Relaxed structures from a DFT study of the aqueous cleavage of the Si-Si bond of SiH2(OH)-Si(SiH3)(GeH3)2 (a cluster model of SiGe) by OH⁻; 3 further explicit waters

They can include metastable forms and fragments. Learned potentials proposed many of the starting structures.

The reactants' complex (2 Ge, 19 H, 5 O and 3 Si atoms, charge -1, singlet), relaxed in B3LYP-D4 in a continuum of water:
29
pbc="F F F"
O -0.486 0.302 -1.736
Si -0.818 -1.151 -1.116
Si -0.029 -1.354 1.098
Si -1.031 -3.16 2.202
Ge 2.341 -1.661 1.203
Ge -0.548 0.647 2.303
O 1.833 1.484 -1.301
O 0.466 3.847 -0.676
O -1.915 2.362 -0.89
O -0.396 0.792 -4.337
H 0.969 0.987 -1.446
H -0.228 -2.274 -1.914
H -2.29 -1.428 -1.063
H -2.509 -2.989 2.268
H -0.755 -4.442 1.498
H -0.525 -3.29 3.596
H 2.804 -1.996 2.639
H 2.801 -2.813 0.281
H 3.096 -0.385 0.766
H -2.018 1.071 2.073
H 0.352 1.814 1.845
H -0.348 0.467 3.825
H 2.251 1.043 -0.546
H -0.428 3.438 -0.71
H 1.056 3.081 -0.857
H -2.218 2.132 0.001
H -1.4 1.554 -1.2
H -0.428 0.592 -3.355
H 0.401 1.33 -4.451

The products' complex (2 Ge, 19 H, 5 O and 3 Si atoms, charge -1, singlet), relaxed in B3LYP-D4 in a continuum of water:
29
pbc="F F F"
O 1.415 2.393 -0.946
Si 1.276 1.32 -2.214
Si -1.197 -0.249 0.591
Si -1.932 1.973 0.541
Ge -0.972 -0.934 2.87
Ge -2.709 -1.67 -0.592
O 2.151 -0.01 -2.062
O 0.959 -2.34 -2.465
O 2.129 1.433 1.544
O 3.077 -0.759 0.257
H 1.57 2.042 -0.037
H -0.177 1.003 -2.386
H 1.668 2.152 -3.395
H -1 2.867 1.278
H -2.087 2.482 -0.846
H -3.26 2.047 1.209
H 0.051 -0.035 3.601
H -0.483 -2.395 2.974
H -2.319 -0.824 3.615
H -2.159 -3.111 -0.655
H -2.915 -1.173 -2.038
H -4.086 -1.71 0.103
H 0.243 -2.398 -1.815
H 1.382 -1.441 -2.305
H 0.137 -0.373 -0.044
H 2.473 0.572 1.187
H 1.454 1.189 2.195
H 2.597 -1.568 0.486
H 2.713 -0.484 -0.65

An intermediate (2 Ge, 19 H, 5 O and 3 Si atoms, charge -1, singlet), relaxed in B3LYP-D4 in a continuum of water:
29
pbc="F F F"
O -0.731 0.412 -3.444
Si -0.477 1.794 -2.598
Si -0.013 0.634 1.35
Si -0.298 1.988 3.254
Ge 0.938 -1.249 2.519
Ge -2.288 -0.168 1.305
O 0.854 1.708 -1.615
O 2.854 -0.15 -2.053
O -1.07 -1.848 -2.073
O 1.469 -2.383 -1.26
H -0.894 -0.434 -2.934
H -1.651 2.122 -1.754
H -0.214 2.842 -3.606
H -0.944 1.354 4.449
H 1.002 2.529 3.763
H -1.133 3.196 2.963
H 0.158 -1.786 3.758
H 2.373 -0.966 3.05
H 1.112 -2.509 1.615
H -2.897 -0.673 2.65
H -2.503 -1.372 0.336
H -3.295 0.905 0.797
H -1.593 -1.679 -1.271
H 1.997 -1.589 -1.525
H 0.666 1.411 -0.667
H 3.07 -0.195 -2.997
H 1.489 -2.389 -0.289
H -0.159 -2.066 -1.742
H 2.176 0.562 -1.979
